Relaxed crystal structures

Pr4N3Br (P63/mmc), relaxed in r2SCAN:
{"group": "P6_3/mmc", "cell": {"a": 3.728, "c": 26.775}, "sites": [["Pr", "4e", 0, 0, 0.1596], ["Pr", "4f", "1/3", "2/3", 0.0533], ["N", "2a", 0, 0, 0], ["N", "4f", "1/3", "2/3", 0.6164], ["Br", "2c", "1/3", "2/3", 0.25]]}

Hf4GeN3 (P63/mmc), relaxed in r2SCAN:
{"group": "P6_3/mmc", "cell": {"a": 3.212, "c": 23.911}, "sites": [["Ge", "2c", "1/3", "2/3", 0.25], ["Hf", "4e", 0, 0, 0.1617], ["Hf", "4f", "1/3", "2/3", 0.0564], ["N", "2a", 0, 0, 0], ["N", "4f", "1/3", "2/3", 0.6077]]}
